Relaxed surfaces of Mg3Sr2Se5 (C2/m)

Miller indices refer to the conventional cell with roughly a = 13.6 Å, b = 4.1 Å, c = 10.0 Å, beta = 119.5°. A slab's termination, or an adsorbate's site, needn't be the most stable one. Unless it was free, the lattice is the bulk crystal's, which may come from another functional.

A (101) slab (12 Mg, 20 Se and 8 Sr atoms), relaxed in r2SCAN+rVV10 with the first 20 atoms held:
40
Lattice="4.0537 0 0 0 20.417 0 0 0 24.473" pbc="T T F"
Se 2.027 14.476 10.632
Se 2.027 9.957 10.744
Sr 0 0.064 10.752
Se 2.027 2.286 10.797
Mg 0 4.09 10.784
Se 2.027 6.121 10.77
Mg 0 8.152 10.757
Sr 0 12.178 10.789
Mg 0 16.33 10.77
Se 2.027 18.184 10.909
Se 0 8.35 13.564
Mg 2.027 2.026 13.689
Se 0 3.83 13.676
Sr 2.027 6.052 13.721
Mg 2.027 10.203 13.703
Sr 2.027 14.355 13.684
Se 0 16.576 13.729
Mg 2.027 18.381 13.716
Se 0 20.412 13.703
Se 0 12.057 13.841
Se 0 0.214 7.698
Se 0 12.228 7.742
Sr 2.027 6.164 7.797
Se 0 16.052 7.842
Sr 2.027 18.303 7.796
Se 0 3.9 7.938
Se 0 8.432 7.894
Mg 2.027 14.201 8.028
Mg 2.027 2.082 8.111
Mg 2.027 10.263 8.094
Mg 0 4.034 16.362
Mg 0 12.332 16.445
Mg 0 16.27 16.379
Se 2.027 2.217 16.535
Se 2.027 10.481 16.631
Se 2.027 18.101 16.579
Sr 0 8.23 16.677
Se 2.027 14.305 16.731
Sr 0 20.369 16.676
Se 2.027 5.902 16.775

A (31-2) slab (12 Mg, 20 Se and 8 Sr atoms), relaxed in r2SCAN+rVV10:
40
Lattice="9.1159 0 0 -0.1075 9.2538 0 0 0 24.3798" pbc="T T F"
Se 2.447 1.03 7.636
Se 0.732 6.185 7.608
Sr 3.514 7.388 7.689
Sr 5.482 1.839 7.824
Se 6.541 8.242 7.878
Se 8.286 2.876 7.982
Se 4.515 4.615 7.971
Mg 9.003 0.318 8.134
Mg 7.278 5.567 8.121
Mg 1.732 3.728 8.155
Sr 0.835 6.499 10.622
Se 8.943 0.092 10.719
Sr 2.787 0.915 10.712
Mg 8.158 2.828 10.711
Mg 4.523 4.637 10.711
Se 7.109 5.496 10.69
Mg 6.282 8.366 10.698
Se 1.789 3.697 10.835
Se 3.777 7.336 10.801
Se 5.621 1.908 10.877
Se 8.224 2.799 13.545
Se 4.391 4.588 13.503
Se 6.129 8.413 13.579
Se 2.904 1 13.689
Mg 5.489 1.859 13.669
Mg 1.855 3.668 13.668
Sr 7.226 5.581 13.668
Se 1.069 6.404 13.661
Mg 3.623 7.384 13.682
Sr -0.045 9.25 13.758
Mg 8.28 2.768 16.225
Mg 1.009 6.178 16.246
Mg 2.734 0.929 16.259
Se 5.497 1.881 16.409
Se 1.727 3.619 16.398
Se 3.364 7.508 16.502
Sr 4.531 4.657 16.556
Se 7.566 5.466 16.744
Sr 6.391 8.362 16.691
Se 0.165 0.311 16.772

A (201) slab (18 Mg, 30 Se and 12 Sr atoms), relaxed in r2SCAN+rVV10:
60
Lattice="8.1073 0 0 2.0268 14.5886 0 0 0 27.7109" pbc="T T F"
Se 8.107 3.988 7.567
Se 4.054 1.019 8.46
Mg 1.699 2.362 8.542
Mg 6.41 2.361 8.542
Se 8.109 0.48 8.781
Sr 4.13 13.077 8.865
Sr 8.032 13.081 8.86
Se 2.023 11.014 9.466
Se 6.085 10.953 9.481
Se 2.052 7.446 10.019
Se 6.052 7.444 10.024
Mg 4.037 9.271 10.098
Mg 8.125 9.259 10.098
Sr 8.105 5.241 10.28
Sr 4.055 5.235 10.512
Se 2.025 3.016 11.092
Se 6.081 3.012 11.093
Mg 4.051 1.211 11.355
Mg 8.11 1.123 11.492
Se 4.11 13.768 11.748
Se 8.058 13.762 11.747
Mg 2.021 11.778 12.102
Mg 6.084 11.781 12.164
Se 4.047 10.043 12.668
Se 8.112 10.026 12.677
Sr 2.029 7.804 13.047
Sr 6.077 7.81 13.042
Se 4.054 5.588 13.56
Se 8.106 5.607 13.553
Mg 2.005 3.766 13.856
Mg 6.103 3.764 13.855
Se 4.053 1.942 14.151
Se 8.109 1.923 14.158
Sr 4.057 14.309 14.669
Sr 8.105 14.315 14.664
Se 2.022 12.093 15.034
Se 6.087 12.076 15.043
Mg 4.05 10.338 15.547
Mg 8.113 10.341 15.609
Se 2.076 8.357 15.964
Se 6.024 8.351 15.963
Mg 8.105 6.407 16.219
Mg 4.056 6.319 16.356
Se 2.026 4.518 16.618
Se 6.082 4.514 16.619
Sr 4.053 2.295 17.199
Sr 8.11 2.289 17.431
Mg 6.097 12.848 17.613
Mg 2.009 12.86 17.613
Se 2.055 0.087 17.687
Se 6.055 0.084 17.692
Se 8.111 11.105 18.245
Se 4.049 11.166 18.23
Sr 6.005 9.042 18.846
Se 8.105 7.05 18.93
Sr 2.102 9.038 18.851
Mg 1.698 5.17 19.169
Mg 6.409 5.168 19.169
Se 4.053 6.511 19.251
Se 8.108 3.542 20.144

A (001) slab (12 Mg, 20 Se and 8 Sr atoms), relaxed in r2SCAN+rVV10:
40
Lattice="7.0877 0 0 2.3184 7.7688 0 0 0 33.0293" pbc="T T F"
Se 5.354 0.584 7.619
Mg 7.187 1.764 8.91
Mg 8.482 6.302 8.899
Se 1.975 3.669 9.207
Se 3.529 7.399 9.721
Sr 3.67 1.114 10.021
Sr 4.681 4.837 10.262
Se 7.219 6.283 11.2
Se 6.121 2.405 11.259
Mg 1.216 3.879 11.99
Mg 2.408 7.728 12.215
Se 2.199 1.512 12.949
Se 3.324 5.295 12.986
Sr 4.764 2.788 13.927
Sr 5.909 6.713 13.851
Se 6.138 0.273 14.835
Se 7.228 4.194 14.895
Mg 1.19 1.792 15.528
Mg 2.27 5.64 15.673
Se 3.46 3.179 16.54
Se 4.649 7.092 16.489
Mg 5.839 4.632 17.357
Mg 4.6 0.71 17.502
Se 7.968 6.078 18.134
Se 6.74 2.229 18.194
Sr 3.344 7.483 19.103
Sr 2.2 3.559 19.178
Se 4.785 4.976 20.044
Se 3.592 0.99 20.081
Mg 5.701 2.543 20.815
Mg 6.893 6.392 21.039
Se 6.756 0.097 21.77
Se 7.978 3.988 21.83
Sr 3.428 5.435 22.767
Sr 2.121 1.388 23.009
Se 4.58 2.872 23.308
Se 6.134 6.602 23.822
Mg 5.691 0.738 24.119
Mg 6.715 3.969 24.131
Se 7.524 1.918 25.41
